Relaxed crystal structures

Cr2Pd2Pt (I4/mmm), relaxed in r2SCAN:
{"group": "I4/mmm", "cell": {"a": 2.751, "c": 19.108}, "sites": [["Pt", "2a", 0, 0, 0], ["Cr", "4e", 0, 0, 0.4005], ["Pd", "4e", 0, 0, 0.1965]]}
